Relaxed point defects in BiLaPr2O4I4 (P4mm)

Each is one defect in a periodic cell, named by the atoms that it adds and removes. Nearby atoms may have rearranged, and its site needn't be the most stable one. Unless it was free, the lattice is the bulk crystal's, which may come from another functional.

O in place of one Bi atom (Bi3I16La4O17Pr8, charge -2, atomic moments summing to 0.7 μB), relaxed in r2SCAN+rVV10:
48
Lattice="-11.5667 0 0 0 -11.5667 0 -5.7834 -5.7834 9.1881" pbc="T T T"
O -1.593 -10.015 0.024
O -10.012 -1.598 0.024
O -1.647 -1.653 0.054
O -4.407 -10.169 0.216
O -7.179 -10.148 0.207
O -9.952 -9.954 0.203
O -10.142 -7.18 0.208
O -7.189 -7.197 0.179
O -4.348 -7.216 0.174
O -1.411 -7.205 0.194
O -10.168 -4.409 0.225
O -7.211 -4.353 0.18
O -4.366 -4.372 0.157
O -1.44 -4.433 0.225
O -7.204 -1.417 0.199
O -4.43 -1.444 0.227
Bi -5.833 -11.58 1.295
Bi -11.574 -5.832 1.297
Bi -5.773 -5.78 1.258
La -2.836 -8.736 1.379
La -2.884 -2.889 1.426
La -8.737 -2.837 1.387
La -8.686 -8.691 1.458
I -8.708 -11.587 3.283
I -2.817 -11.575 3.25
I -11.596 -8.74 3.28
I -5.769 -8.734 3.279
I -8.691 -5.762 3.27
I -2.92 -5.796 3.327
I -5.808 -2.962 3.33
I -11.587 -2.849 3.256
I -6.164 -6.162 5.985
I -8.717 -8.707 6.237
I -8.706 -14.466 6.298
I -14.31 -14.306 6.308
I -5.782 -11.584 6.305
I -11.537 -11.533 6.306
I -14.469 -8.704 6.295
I -11.597 -5.793 6.305
O -4.904 -4.902 6.768
Pr -5.72 -14.597 8.218
Pr -11.565 -14.482 8.189
Pr -14.474 -11.568 8.194
Pr -8.649 -11.598 8.175
Pr -11.594 -8.658 8.177
Pr -14.598 -5.725 8.216
Pr -5.813 -8.673 8.252
Pr -8.667 -5.819 8.256

O in place of one Bi atom (Bi3I16La4O17Pr8, charge -4, atomic moments summing to 0.8 μB), loosely relaxed in r2SCAN+rVV10:
48
Lattice="-11.5667 0 0 0 -11.5667 0 -5.7834 -5.7834 9.1881" pbc="T T T"
O -1.593 -10.027 0.007
O -10.022 -1.598 0.01
O -1.646 -1.653 0.05
O -4.399 -10.174 0.19
O -7.185 -10.139 0.207
O -10.134 -7.188 0.205
O -7.192 -7.199 0.207
O -4.356 -7.22 0.194
O -1.426 -7.202 0.196
O -10.174 -4.404 0.203
O -7.217 -4.359 0.199
O -4.38 -4.385 0.183
O -1.452 -4.424 0.208
O -4.423 -1.454 0.207
O -7.202 -1.432 0.204
O -9.962 -9.967 0.308
Bi -5.832 -11.585 1.3
Bi -11.578 -5.835 1.301
Bi -5.776 -5.783 1.298
La -2.817 -8.758 1.375
La -2.877 -2.881 1.427
La -8.758 -2.819 1.384
La -8.692 -8.695 1.503
I -2.876 -11.585 3.184
I -5.76 -8.745 3.233
I -8.705 -5.747 3.236
I -11.588 -2.917 3.204
I -8.647 -11.598 3.269
I -11.602 -8.664 3.26
I -2.942 -5.794 3.294
I -5.806 -2.971 3.303
I -6.25 -6.254 5.992
I -8.73 -14.443 6.295
I -14.217 -14.205 6.274
I -5.785 -11.593 6.314
I -11.534 -11.532 6.326
I -8.844 -8.831 6.281
I -14.448 -8.732 6.298
I -11.608 -5.79 6.315
O -4.652 -4.656 6.811
Pr -5.679 -14.651 8.213
Pr -11.571 -14.482 8.212
Pr -14.471 -11.573 8.217
Pr -8.658 -11.606 8.194
Pr -11.603 -8.667 8.198
Pr -5.822 -8.656 8.229
Pr -8.648 -5.832 8.229
Pr -14.647 -5.685 8.21

I in place of one O atom (Bi4I17La4O15Pr8, charge +1), loosely relaxed in r2SCAN+rVV10:
48
Lattice="-11.5667 0 0 0 -11.5667 0 -5.7834 -5.7834 9.1881" pbc="T T T"
O -7.217 -10.157 0.038
O -10.151 -7.212 0.029
O -4.362 -7.158 0.01
O -1.435 -7.049 0
O -7.154 -4.367 0.02
O -7.056 -1.448 0.015
O -4.394 -10.139 0.089
O -7.186 -7.192 0.066
O -10.129 -4.395 0.097
O -4.337 -4.341 0.076
O -1.423 -4.282 0.123
O -4.283 -1.428 0.12
I -10.449 -10.419 0.259
O -1.328 -1.331 0.459
Bi -11.536 -5.798 1.147
Bi -5.792 -11.537 1.152
Bi -5.745 -5.753 1.176
La -2.895 -8.577 1.275
La -8.573 -2.906 1.295
La -8.49 -8.483 1.446
La -2.936 -2.935 1.38
Bi -11.896 -11.963 2.256
I -8.64 -11.598 3.235
I -11.622 -8.688 3.245
I -5.747 -8.686 3.176
I -2.895 -5.774 3.189
I -8.626 -5.737 3.191
I -5.774 -2.927 3.203
I -3.084 -11.545 3.331
I -11.586 -3.15 3.354
I -8.792 -14.377 6.101
I -11.581 -11.574 6.144
I -5.787 -11.391 6.136
I -14.398 -8.767 6.12
I -11.41 -5.796 6.145
I -5.82 -5.83 6.157
I -14.496 -14.492 6.261
I -8.616 -8.615 6.269
Pr -6.026 -14.2 7.772
Pr -14.211 -6.022 7.812
Pr -11.562 -14.469 8.04
Pr -14.461 -11.563 8.04
Pr -8.677 -11.465 8.007
Pr -11.468 -8.68 8.012
Pr -5.721 -8.582 8.186
Pr -8.581 -5.733 8.174
O -7.454 -15.557 9.034
O -15.59 -7.433 9.113

I in place of one O atom (Bi4I17La4O15Pr8, charge +2, atomic moments summing to 0.8 μB), loosely relaxed in r2SCAN+rVV10:
48
Lattice="-11.5667 0 0 0 -11.5667 0 -5.7834 -5.7834 9.1881" pbc="T T T"
O -7.233 -10.136 0.012
O -10.136 -7.239 0.023
O -7.174 -7.184 0.046
O -7.158 -4.35 0.02
O -4.41 -10.138 0.075
O -10.128 -4.353 0.081
O -4.334 -4.345 0.063
O -1.43 -4.283 0.122
O -4.285 -1.432 0.139
I -10.519 -10.509 0.414
O -1.33 -1.351 0.538
Bi -5.8 -11.541 1.148
Bi -11.536 -5.786 1.122
Bi -5.747 -5.749 1.165
La -2.922 -8.567 1.251
La -8.557 -2.882 1.271
La -8.446 -8.499 1.417
La -2.961 -2.966 1.399
Bi -11.985 -12.067 2.405
I -11.592 -8.712 3.18
I -5.753 -8.664 3.182
I -2.877 -5.807 3.206
I -8.61 -5.749 3.155
I -5.792 -2.941 3.194
I -8.629 -11.611 3.259
I -3.111 -11.525 3.356
I -11.573 -3.178 3.377
I -8.774 -14.398 6.101
I -11.578 -11.568 6.105
I -14.356 -8.73 6.11
I -11.395 -5.822 6.124
I -14.502 -14.489 6.245
I -5.785 -11.394 6.16
I -5.784 -5.8 6.201
I -8.598 -8.599 6.271
Pr -6.005 -14.222 7.786
Pr -14.192 -5.944 7.772
Pr -11.548 -14.454 8.003
Pr -14.459 -11.556 8.036
Pr -8.671 -11.471 7.985
Pr -11.463 -8.67 8.01
Pr -5.762 -8.571 8.191
Pr -8.587 -5.737 8.198
O -7.455 -15.56 9.05
O -15.591 -7.34 9.043
O -10.145 -12.938 9.179
O -7.211 -12.836 9.173
O -12.85 -7.205 9.173

I in place of one La atom (Bi4I17La3O16Pr8, charge +2), loosely relaxed in r2SCAN+rVV10:
48
Lattice="-11.5667 0 0 0 -11.5667 0 -5.7834 -5.7834 9.1881" pbc="T T T"
O -4.405 -10.156 0.09
O -1.374 -10.155 0.094
O -9.936 -9.937 0.108
O -7.408 -9.938 0.108
O -9.937 -7.408 0.114
O -7.406 -7.409 0.11
O -4.407 -7.183 0.093
O -1.374 -7.187 0.097
O -10.157 -4.404 0.095
O -7.188 -4.406 0.095
O -10.161 -1.375 0.095
O -7.188 -1.374 0.095
O -4.346 -4.346 0.166
O -1.431 -4.345 0.165
O -4.346 -1.43 0.162
O -1.431 -1.431 0.166
I -8.674 -8.672 0.921
Bi -11.636 -11.633 1.326
Bi -5.715 -11.628 1.323
La -2.894 -8.668 1.349
Bi -11.637 -5.708 1.33
Bi -5.712 -5.709 1.326
La -8.675 -2.891 1.353
La -2.892 -2.885 1.41
I -8.663 -11.552 3.103
I -11.558 -8.685 3.117
I -5.796 -8.682 3.105
I -8.662 -5.788 3.115
I -2.867 -11.535 3.184
I -2.878 -5.787 3.181
I -11.555 -2.903 3.185
I -5.813 -2.911 3.178
I -14.461 -14.452 6.202
I -11.577 -11.562 6.24
I -5.768 -11.563 6.239
I -11.567 -5.769 6.238
I -5.779 -5.768 6.24
I -8.674 -14.455 6.263
I -14.463 -8.675 6.264
I -8.677 -8.665 6.272
Pr -11.506 -14.455 8.033
Pr -5.841 -14.456 8.036
Pr -14.454 -11.505 8.036
Pr -14.456 -5.842 8.035
Pr -8.67 -11.545 8.104
Pr -11.544 -8.672 8.105
Pr -5.799 -8.674 8.103
Pr -8.671 -5.8 8.104

I in place of one La atom (Bi4I17La3O16Pr8, charge +4), loosely relaxed in r2SCAN+rVV10:
48
Lattice="-11.5667 0 0 0 -11.5667 0 -5.7834 -5.7834 9.1881" pbc="T T T"
O -1.372 -10.164 0.036
O -9.967 -7.385 0.026
O -7.185 -4.413 0.036
O -4.394 -10.165 0.089
O -9.953 -9.931 0.054
O -7.424 -9.929 0.113
O -7.421 -7.4 0.056
O -4.421 -7.221 0.132
O -1.355 -7.216 0.071
O -10.133 -4.428 0.071
O -4.321 -1.462 0.102
O -10.129 -1.363 0.132
O -7.185 -1.39 0.088
O -1.426 -4.356 0.191
O -4.361 -4.338 0.157
O -1.445 -1.421 0.157
I -8.723 -8.63 0.826
Bi -5.629 -11.721 1.223
Bi -11.703 -11.623 1.269
La -2.816 -8.681 1.284
Bi -11.604 -5.746 1.296
Bi -5.726 -5.646 1.27
La -8.668 -2.968 1.284
La -2.876 -2.907 1.418
I -11.544 -8.686 3.085
I -8.666 -5.809 3.085
I -2.889 -11.506 3.153
I -2.96 -5.871 3.184
I -5.848 -2.892 3.155
I -11.475 -2.817 3.185
I -8.282 -11.014 3.511
I -6.345 -9.078 3.503
I -14.459 -14.459 6.139
I -8.68 -14.425 6.215
I -11.528 -11.568 6.197
I -14.491 -8.673 6.209
I -11.581 -5.771 6.207
I -5.785 -5.822 6.196
I -5.753 -11.596 6.295
I -8.699 -8.648 6.374
Pr -5.837 -14.472 7.932
Pr -14.445 -11.515 7.933
Pr -11.515 -14.471 8.007
Pr -11.556 -8.679 8.024
Pr -14.448 -5.837 8.006
Pr -8.672 -5.793 8.024
Pr -8.677 -11.562 8.125
Pr -5.787 -8.672 8.125

I in place of one La atom (Bi4I17La3O16Pr8, charge -2), loosely relaxed in r2SCAN+rVV10:
48
Lattice="-11.5667 0 0 0 -11.5667 0 -5.7834 -5.7834 9.1881" pbc="T T T"
O -4.349 -4.356 0.046
O -4.266 -10.141 0.133
O -4.294 -7.213 0.085
O -1.471 -7.23 0.1
O -1.422 -4.371 0.086
O -10.136 -4.262 0.132
O -7.21 -4.293 0.091
O -7.222 -1.47 0.103
O -4.366 -1.428 0.092
O -1.337 -10.167 0.153
O -1.429 -1.435 0.179
O -10.167 -1.338 0.152
O -10.055 -10.051 0.299
Bi -5.809 -5.815 1.139
Bi -5.791 -11.54 1.195
Bi -11.543 -5.789 1.17
La -2.92 -2.923 1.344
Bi -11.567 -11.561 1.372
La -2.896 -8.66 1.38
La -8.657 -2.894 1.374
I -8.917 -8.79 1.567
I -5.713 -8.681 3.145
I -8.627 -5.807 3.131
I -2.899 -11.639 3.187
I -2.91 -5.731 3.171
I -5.754 -2.954 3.179
I -11.624 -2.941 3.192
I -8.654 -11.861 3.303
I -11.957 -8.72 3.382
I -11.511 -11.516 6.119
I -5.844 -11.5 6.122
I -11.51 -5.824 6.149
I -14.473 -14.466 6.281
I -8.642 -14.514 6.285
I -14.51 -8.619 6.296
I -8.644 -8.632 6.251
I -5.756 -5.746 6.271
Pr -14.445 -11.525 8.048
Pr -11.54 -14.454 8.074
Pr -5.78 -14.421 8.115
Pr -8.665 -11.581 8.067
Pr -11.572 -8.667 8.072
Pr -5.777 -8.638 8.143
Pr -14.417 -5.77 8.137
Pr -8.639 -5.783 8.15
O -12.744 -16.128 9.03
O -12.791 -12.783 8.992
O -16.161 -12.704 8.952

I in place of one La atom (Bi4I17La3O16Pr8, charge -4), loosely relaxed in r2SCAN+rVV10:
48
Lattice="-11.5667 0 0 0 -11.5667 0 -5.7834 -5.7834 9.1881" pbc="T T T"
O -4.307 -10.172 0.1
O -1.47 -10.168 0.108
O -4.287 -7.228 0.146
O -4.347 -4.385 0.107
O -1.421 -4.361 0.122
O -7.186 -4.311 0.121
O -10.123 -1.492 0.143
O -7.178 -1.472 0.105
O -4.332 -1.45 0.085
O -1.4 -1.438 0.102
O -1.394 -7.301 0.177
O -10.05 -4.388 0.183
Bi -11.514 -11.529 1.193
Bi -5.822 -11.523 1.2
Bi -11.255 -6.093 1.215
Bi -5.814 -5.839 1.193
La -2.853 -2.926 1.344
La -2.881 -8.713 1.386
La -8.639 -2.896 1.394
I -9.104 -8.183 1.849
I -8.653 -11.656 3.122
I -5.672 -8.696 3.133
I -2.919 -11.67 3.171
I -2.894 -5.729 3.179
I -11.623 -2.876 3.182
I -5.661 -2.852 3.172
I -12.136 -8.833 3.555
I -8.524 -5.217 3.562
I -5.938 -11.409 6.029
I -14.429 -14.483 6.223
I -11.443 -11.55 6.17
I -5.788 -5.893 6.177
I -11.538 -5.818 6.177
I -8.691 -8.653 6.269
I -8.683 -14.39 6.367
I -14.503 -8.663 6.358
Pr -5.801 -14.526 7.997
Pr -14.39 -11.548 8.005
Pr -11.558 -14.475 8.113
Pr -11.54 -8.69 8.115
Pr -14.442 -5.782 8.125
Pr -8.661 -5.813 8.106
Pr -8.595 -11.595 8.189
Pr -5.755 -8.754 8.189
O -16.227 -12.692 8.597
O -16.137 -16.148 8.994
O -12.744 -12.768 8.97
O -12.84 -16.069 9.11

I in place of one La atom (Bi4I17La3O16Pr8, charge +3, atomic moments summing to 0.7 μB), relaxed in r2SCAN+rVV10:
48
Lattice="-11.5667 0 0 0 -11.5667 0 -5.7834 -5.7834 9.1881" pbc="T T T"
O -4.408 -10.154 0.095
O -1.368 -10.148 0.107
O -9.929 -9.938 0.098
O -7.4 -9.944 0.101
O -9.937 -7.408 0.117
O -7.407 -7.415 0.099
O -4.405 -7.191 0.092
O -1.374 -7.186 0.1
O -10.16 -4.404 0.098
O -7.198 -4.41 0.106
O -10.155 -1.373 0.092
O -7.192 -1.37 0.095
O -4.35 -4.35 0.167
O -1.441 -4.337 0.161
O -4.347 -1.431 0.168
O -1.428 -1.428 0.168
I -8.667 -8.679 0.899
Bi -11.635 -11.646 1.296
Bi -5.715 -11.631 1.293
La -2.895 -8.669 1.335
Bi -11.657 -5.688 1.294
Bi -5.701 -5.71 1.295
La -8.679 -2.885 1.335
La -2.896 -2.882 1.411
I -8.631 -11.533 3.154
I -2.833 -11.498 3.211
I -5.812 -8.708 3.154
I -11.518 -8.643 3.197
I -8.696 -5.829 3.195
I -2.887 -5.802 3.193
I -11.546 -2.888 3.195
I -5.846 -2.947 3.205
I -14.458 -14.456 6.187
I -8.68 -14.454 6.25
I -11.566 -11.57 6.237
I -5.776 -11.565 6.235
I -11.569 -5.767 6.239
I -5.781 -5.771 6.236
I -14.461 -8.665 6.252
I -8.676 -8.667 6.288
Pr -11.507 -14.457 8.009
Pr -5.836 -14.453 8.021
Pr -14.46 -11.51 8.021
Pr -14.455 -5.839 8.009
Pr -8.673 -11.546 8.084
Pr -11.55 -8.675 8.096
Pr -5.8 -8.671 8.083
Pr -8.67 -5.795 8.096

I in place of one La atom (Bi4I17La3O16Pr8, charge +1, atomic moments summing to 0.8 μB), relaxed in r2SCAN+rVV10:
48
Lattice="-11.5667 0 0 0 -11.5667 0 -5.7834 -5.7834 9.1881" pbc="T T T"
O -10.07 -10.073 0.113
O -7.273 -10.071 0.11
O -4.378 -10.143 0.105
O -1.398 -10.142 0.107
O -10.073 -7.27 0.114
O -7.268 -7.271 0.111
O -4.377 -7.197 0.105
O -1.398 -7.199 0.107
O -10.144 -4.378 0.101
O -7.2 -4.377 0.096
O -10.146 -1.398 0.102
O -7.199 -1.398 0.099
O -4.351 -4.35 0.158
O -1.427 -4.349 0.16
O -4.352 -1.423 0.158
O -1.424 -1.423 0.162
I -8.672 -8.67 0.73
Bi -11.583 -11.584 1.305
Bi -5.763 -11.582 1.303
Bi -11.584 -5.756 1.306
Bi -5.761 -5.757 1.302
La -2.889 -8.669 1.38
La -8.671 -2.888 1.374
La -2.891 -2.883 1.401
I -8.659 -11.574 3.113
I -11.578 -8.685 3.117
I -5.775 -8.692 3.108
I -8.664 -5.767 3.116
I -2.875 -11.544 3.188
I -2.874 -5.778 3.187
I -11.568 -2.914 3.188
I -5.799 -2.91 3.188
I -14.464 -14.454 6.241
I -11.574 -11.56 6.234
I -5.783 -11.565 6.234
I -11.573 -5.785 6.236
I -5.791 -5.773 6.234
I -8.679 -14.45 6.254
I -14.467 -8.669 6.257
I -8.679 -8.669 6.297
Pr -11.483 -14.456 8.044
Pr -5.859 -14.456 8.048
Pr -14.455 -11.487 8.044
Pr -14.456 -5.859 8.043
Pr -8.67 -11.543 8.123
Pr -11.54 -8.671 8.121
Pr -5.803 -8.671 8.123
Pr -8.67 -5.8 8.124

I in place of one La atom (Bi4I17La3O16Pr8, charge +5, atomic moments summing to 0.7 μB), loosely relaxed in r2SCAN+rVV10:
48
Lattice="-11.5667 0 0 0 -11.5667 0 -5.7834 -5.7834 9.1881" pbc="T T T"
O -9.943 -9.949 0.047
O -9.95 -7.403 0.028
O -7.404 -7.41 0.047
O -4.396 -10.149 0.085
O -1.354 -10.149 0.065
O -7.405 -9.948 0.067
O -4.419 -7.212 0.107
O -1.364 -7.209 0.064
O -10.141 -4.421 0.065
O -7.202 -4.432 0.065
O -4.326 -1.459 0.117
O -10.138 -1.366 0.109
O -7.202 -1.39 0.086
O -4.368 -4.351 0.163
O -1.456 -4.328 0.159
O -1.433 -1.416 0.164
I -8.694 -8.659 0.788
Bi -5.65 -11.701 1.203
Bi -11.667 -5.685 1.243
Bi -11.681 -11.658 1.251
La -2.835 -8.668 1.257
Bi -5.693 -5.67 1.25
La -8.682 -2.952 1.258
La -2.891 -2.892 1.431
I -2.838 -11.439 3.175
I -2.955 -5.874 3.177
I -5.908 -2.945 3.175
I -11.474 -2.824 3.181
I -11.317 -8.474 3.266
I -8.868 -6.03 3.264
I -8.251 -11.027 3.521
I -6.322 -9.099 3.517
I -14.456 -14.466 6.119
I -8.678 -14.429 6.204
I -11.529 -11.553 6.183
I -14.484 -8.671 6.203
I -11.589 -5.765 6.242
I -5.797 -5.821 6.184
I -5.752 -11.599 6.294
I -8.695 -8.651 6.405
Pr -5.826 -14.471 7.927
Pr -14.447 -11.526 7.927
Pr -11.513 -14.466 7.962
Pr -11.567 -8.684 8.037
Pr -14.452 -5.84 7.963
Pr -8.668 -5.784 8.038
Pr -8.683 -11.557 8.081
Pr -5.792 -8.669 8.083

I in place of one La atom (Bi4I17La3O16Pr8, charge -1, atomic moments summing to 0.7 μB), loosely relaxed in r2SCAN+rVV10:
48
Lattice="-11.5667 0 0 0 -11.5667 0 -5.7834 -5.7834 9.1881" pbc="T T T"
O -4.358 -4.357 0.044
O -1.336 -10.154 0.147
O -4.279 -10.144 0.12
O -4.295 -7.215 0.075
O -1.458 -7.216 0.088
O -1.436 -4.357 0.083
O -10.148 -4.286 0.125
O -7.22 -4.295 0.078
O -7.218 -1.461 0.089
O -4.357 -1.436 0.082
O -10.16 -1.337 0.148
O -1.427 -1.426 0.183
O -10.016 -10.018 0.329
Bi -5.797 -5.8 1.12
Bi -5.779 -11.561 1.186
Bi -11.573 -5.777 1.189
La -8.66 -2.895 1.347
La -2.926 -2.922 1.343
Bi -11.583 -11.574 1.359
La -2.899 -8.654 1.356
I -8.828 -8.792 1.585
I -5.849 -8.697 3.113
I -8.676 -5.902 3.094
I -2.902 -11.61 3.184
I -2.933 -5.753 3.186
I -5.791 -2.972 3.178
I -11.604 -2.93 3.193
I -8.642 -11.779 3.256
I -11.851 -8.679 3.3
I -11.515 -11.519 6.143
I -5.816 -11.527 6.18
I -11.521 -5.808 6.176
I -8.635 -14.508 6.272
I -14.459 -14.445 6.279
I -14.528 -8.624 6.286
I -8.634 -8.633 6.252
I -5.764 -5.754 6.27
Pr -11.546 -14.458 8.068
Pr -5.762 -14.419 8.129
Pr -8.669 -11.573 8.054
Pr -14.456 -11.546 8.069
Pr -11.573 -8.669 8.053
Pr -5.781 -8.636 8.137
Pr -14.416 -5.759 8.13
Pr -8.636 -5.781 8.136
O -12.79 -12.792 8.995
O -12.801 -16.078 9.111
O -16.077 -12.806 9.122

I in place of one La atom (Bi4I17La3O16Pr8, charge -3, atomic moments summing to 0.7 μB), loosely relaxed in r2SCAN+rVV10:
48
Lattice="-11.5667 0 0 0 -11.5667 0 -5.7834 -5.7834 9.1881" pbc="T T T"
O -4.322 -10.161 0.074
O -1.467 -10.167 0.092
O -1.432 -7.267 0.134
O -4.315 -7.222 0.097
O -4.32 -4.368 0.075
O -1.368 -4.412 0.109
O -10.079 -4.35 0.145
O -7.18 -4.31 0.1
O -10.125 -1.462 0.102
O -7.185 -1.454 0.078
O -1.411 -1.461 0.076
O -4.337 -1.444 0.071
Bi -11.524 -11.527 1.191
Bi -5.823 -11.519 1.19
Bi -11.446 -5.906 1.152
Bi -5.812 -5.824 1.184
La -2.913 -8.71 1.335
La -8.637 -2.86 1.338
La -2.863 -2.915 1.318
I -9.15 -8.157 2.299
I -8.65 -11.662 3.129
I -2.936 -11.689 3.15
I -5.641 -8.699 3.14
I -2.85 -5.753 3.16
I -11.585 -2.929 3.168
I -5.674 -2.848 3.161
I -12.11 -9.028 3.428
I -8.305 -5.272 3.462
I -5.869 -11.485 6.086
I -11.511 -5.829 6.141
I -14.44 -14.471 6.224
I -11.5 -11.593 6.203
I -5.758 -5.851 6.193
I -8.688 -14.428 6.306
I -14.488 -8.651 6.321
I -8.656 -8.685 6.277
Pr -5.783 -14.499 8.032
Pr -14.415 -11.563 8.038
Pr -11.605 -14.459 8.12
Pr -8.637 -11.596 8.122
Pr -11.54 -8.679 8.092
Pr -5.747 -8.71 8.127
Pr -8.668 -5.809 8.092
Pr -14.455 -5.738 8.127
O -16.148 -12.768 8.827
O -16.088 -16.053 9.114
O -12.857 -16.052 9.124
O -12.851 -12.822 9.103

I in place of one Pr atom (Bi4I17La4O16Pr7, charge +2), loosely relaxed in r2SCAN+rVV10:
48
Lattice="-11.5667 0 0 0 -11.5667 0 -5.7834 -5.7834 9.1881" pbc="T T T"
O -10.151 -10.143 0.019
O -7.197 -10.144 0.018
O -10.152 -1.429 0.02
O -7.197 -1.431 0.019
O -4.352 -10.102 0.11
O -1.431 -10.1 0.11
O -10.182 -7.216 0.089
O -7.166 -7.217 0.093
O -4.175 -7.065 0.082
O -1.606 -7.061 0.08
O -4.176 -4.503 0.084
O -1.603 -4.503 0.083
O -10.182 -4.357 0.09
O -7.166 -4.358 0.091
O -4.353 -1.468 0.11
O -1.429 -1.467 0.111
Bi -11.527 -11.567 1.169
Bi -5.827 -11.568 1.169
La -8.675 -8.742 1.285
Bi -11.376 -5.786 1.343
Bi -5.978 -5.785 1.346
La -8.676 -2.829 1.283
La -2.894 -8.795 1.462
La -2.894 -2.774 1.46
I -8.659 -11.562 3.125
I -11.563 -8.661 3.132
I -5.805 -8.665 3.13
I -8.662 -5.782 3.143
I -11.561 -2.957 3.138
I -5.802 -2.954 3.132
I -2.871 -11.566 3.224
I -2.876 -5.777 3.163
I -5.766 -11.571 6.249
I -11.547 -5.78 6.211
I -5.813 -5.78 6.204
I -8.674 -14.485 6.275
I -14.463 -14.437 6.262
I -11.607 -11.568 6.252
I -14.465 -8.69 6.26
I -8.67 -8.63 6.279
Pr -11.531 -14.453 8.019
Pr -5.814 -14.455 8.018
Pr -14.458 -11.572 8.035
Pr -11.532 -8.686 8.018
Pr -5.814 -8.685 8.018
Pr -14.458 -5.788 7.987
Pr -8.674 -5.785 8.076
I -8.674 -11.567 8.562

I in place of one Pr atom (Bi4I17La4O16Pr7, charge -2), loosely relaxed in r2SCAN+rVV10:
48
Lattice="-11.5667 0 0 0 -11.5667 0 -5.7834 -5.7834 9.1881" pbc="T T T"
O -10.145 -10.13 0.113
O -7.203 -10.131 0.115
O -10.13 -7.218 0.073
O -7.224 -7.218 0.076
O -10.129 -4.352 0.072
O -7.221 -4.353 0.07
O -10.145 -1.442 0.109
O -7.198 -1.442 0.108
O -4.373 -1.42 0.149
O -4.375 -10.153 0.154
O -1.403 -10.15 0.158
O -4.464 -7.311 0.241
O -1.32 -7.312 0.243
O -4.464 -4.265 0.236
O -1.321 -4.264 0.232
O -1.403 -1.42 0.154
Bi -11.561 -11.57 1.247
Bi -5.782 -11.57 1.245
Bi -11.662 -5.783 1.202
Bi -5.692 -5.786 1.201
La -8.678 -8.638 1.328
La -2.892 -8.572 1.332
La -2.891 -3.001 1.325
La -8.675 -2.929 1.322
I -8.665 -11.568 3.085
I -8.669 -5.779 3.083
I -2.876 -11.559 3.208
I -5.832 -8.738 3.249
I -2.872 -5.773 3.242
I -11.552 -2.87 3.243
I -5.822 -2.863 3.241
I -11.532 -8.734 3.256
I -8.679 -14.963 6.146
I -8.667 -8.163 6.126
I -11.52 -11.589 6.199
I -5.845 -11.57 6.195
I -11.73 -5.784 6.242
I -5.621 -5.778 6.247
I -14.469 -14.381 6.263
I -14.467 -8.753 6.263
I -8.681 -11.549 6.872
Pr -11.522 -14.463 8.128
Pr -5.828 -14.46 8.123
Pr -14.459 -11.57 8.147
Pr -11.518 -8.68 8.12
Pr -5.829 -8.679 8.119
Pr -14.455 -5.786 8.14
Pr -8.668 -5.784 8.197

I in place of one Pr atom (Bi4I17La4O16Pr7, charge -4), relaxed in r2SCAN+rVV10:
48
Lattice="-11.5667 0 0 0 -11.5667 0 -5.7834 -5.7834 9.1881" pbc="T T T"
O -7.145 -10.092 0.031
O -4.327 -10.108 0.019
O -7.146 -1.475 0.03
O -4.332 -1.447 0.018
O -1.373 -10.157 0.104
O -10.116 -10.144 0.096
O -10.107 -7.243 0.125
O -7.194 -7.19 0.093
O -7.206 -4.366 0.096
O -10.101 -4.319 0.128
O -10.114 -1.424 0.099
O -1.372 -1.415 0.102
O -1.297 -7.341 0.317
O -1.298 -4.242 0.301
O -4.524 -4.199 0.516
O -4.526 -7.378 0.554
Bi -5.727 -11.551 1.088
Bi -11.527 -11.567 1.192
Bi -11.651 -5.787 1.229
La -8.616 -8.673 1.287
La -8.622 -2.892 1.298
La -2.86 -8.623 1.38
Bi -5.759 -5.778 1.354
La -2.862 -2.95 1.356
I -2.985 -11.557 2.998
I -8.636 -11.566 3.102
I -8.695 -5.793 3.097
I -11.517 -2.852 3.246
I -5.847 -8.798 3.303
I -11.508 -8.747 3.256
I -2.829 -5.767 3.289
I -5.826 -2.808 3.293
I -12.383 -11.576 5.853
I -8.553 -14.896 6.097
I -8.561 -8.287 6.137
I -5.579 -11.569 6.235
I -11.604 -5.779 6.227
I -14.486 -14.565 6.312
I -14.49 -8.56 6.3
I -5.635 -5.791 6.255
I -9.254 -11.615 7.186
Pr -11.39 -14.232 8.05
Pr -5.813 -14.411 8.106
Pr -14.483 -11.567 8.132
Pr -11.421 -8.868 8.062
Pr -5.806 -8.729 8.107
Pr -14.401 -5.787 8.089
Pr -8.624 -5.784 8.092

I in place of one Pr atom (Bi4I17La4O16Pr7, charge +1, atomic moments summing to 0.8 μB), loosely relaxed in r2SCAN+rVV10:
48
Lattice="-11.5667 0 0 0 -11.5667 0 -5.7834 -5.7834 9.1881" pbc="T T T"
O -10.148 -10.143 0.032
O -7.201 -10.143 0.032
O -10.149 -1.429 0.029
O -7.199 -1.43 0.029
O -4.355 -10.133 0.096
O -1.425 -10.132 0.095
O -10.151 -7.215 0.095
O -7.198 -7.216 0.096
O -4.322 -7.188 0.106
O -1.459 -7.185 0.107
O -10.151 -4.355 0.098
O -7.198 -4.356 0.096
O -4.319 -4.383 0.108
O -1.463 -4.384 0.108
O -4.357 -1.439 0.091
O -1.425 -1.439 0.093
Bi -11.534 -11.569 1.165
Bi -5.818 -11.569 1.164
La -8.676 -8.73 1.295
Bi -11.387 -5.786 1.312
Bi -5.963 -5.785 1.308
La -8.675 -2.836 1.295
La -2.891 -8.808 1.415
La -2.893 -2.76 1.415
I -8.66 -11.561 3.139
I -11.562 -8.677 3.148
I -5.804 -8.68 3.143
I -8.662 -5.773 3.122
I -11.556 -2.937 3.144
I -5.803 -2.932 3.144
I -2.874 -11.557 3.214
I -2.878 -5.782 3.165
I -14.464 -14.464 6.234
I -11.597 -11.577 6.227
I -5.766 -11.577 6.219
I -14.471 -8.662 6.229
I -11.578 -5.785 6.179
I -5.779 -5.786 6.184
I -8.684 -14.458 6.262
I -8.681 -8.649 6.269
Pr -11.543 -14.453 8.019
Pr -5.804 -14.452 8.018
Pr -14.458 -11.57 8.023
Pr -11.544 -8.69 8.017
Pr -5.805 -8.691 8.019
Pr -14.457 -5.786 8.008
Pr -8.674 -5.784 8.036
I -8.673 -11.57 8.797
